Relaxed crystal structures

LiVTcO5 (P-1), relaxed in r2SCAN+U:
{"group": "P-1", "cell": {"a": 5.379, "b": 5.528, "c": 7.38, "alpha": 107.37, "beta": 108.25, "gamma": 97.85}, "sites": [["Li", "2i", 0.7425, 0.3343, 0.2361], ["Tc", "1a", 0, 0, 0], ["Tc", "1b", 0, 0, 0.5], ["V", "2i", 0.308, 0.6237, 0.2466], ["O", "2i", 0.377, 0.2035, 0.591], ["O", "2i", 0.0882, 0.6582, 0.3761], ["O", "2i", 0.6636, 0.6936, 0.8413], ["O", "2i", 0.2133, 0.7378, 0.0457], ["O", "2i", 0.9219, 0.0517, 0.2438]]}

KVTcO5 (C2/c), relaxed in r2SCAN+U:
{"group": "C2/c", "cell": {"a": 7.01, "b": 9.254, "c": 7.415, "beta": 114.72}, "sites": [["K", "4e", 0, 0.173, 0.25], ["Tc", "4b", 0.5, 0, 0.5], ["V", "4e", 0, 0.1879, 0.75], ["O", "4e", 0.5, 0.0472, 0.75], ["O", "8f", 0.2005, 0.0766, 0.8989], ["O", "8f", 0.4156, 0.2035, 0.3914]]}

RbVTcO5 (C2/c), relaxed in r2SCAN+U:
{"group": "C2/c", "cell": {"a": 7.102, "b": 9.457, "c": 7.466, "beta": 115.06}, "sites": [["Rb", "4e", 0, 0.1705, 0.25], ["Tc", "4b", 0.5, 0, 0.5], ["V", "4e", 0, 0.1914, 0.75], ["O", "4e", 0.5, 0.0428, 0.75], ["O", "8f", 0.2035, 0.083, 0.8935], ["O", "8f", 0.4222, 0.2, 0.3916]]}

KVTcO5 (P21/m), relaxed in r2SCAN+U:
{"group": "P2_1/m", "cell": {"a": 6.723, "b": 5.599, "c": 6.856, "beta": 117.19}, "sites": [["K", "2e", 0.4244, 0.25, 0.1703], ["V", "2e", 0.3016, 0.25, 0.603], ["Tc", "2e", 0.8783, 0.25, 0.7945], ["O", "2a", 0, 0, 0], ["O", "2e", 0.1463, 0.25, 0.7415], ["O", "2e", 0.5796, 0.25, 0.8081], ["O", "4f", 0.2587, 0.4995, 0.4476]]}

CsVTcO5 (P21/m), relaxed in r2SCAN+U:
{"group": "P2_1/m", "cell": {"a": 6.642, "b": 5.723, "c": 7.126, "beta": 116.59}, "sites": [["Cs", "2e", 0.4904, 0.25, 0.1637], ["V", "2e", 0.2877, 0.25, 0.5779], ["Tc", "2e", 0.8895, 0.25, 0.7997], ["O", "2a", 0, 0, 0], ["O", "2e", 0.1538, 0.25, 0.7361], ["O", "2e", 0.5713, 0.25, 0.7674], ["O", "4f", 0.232, 0.4946, 0.4288]]}
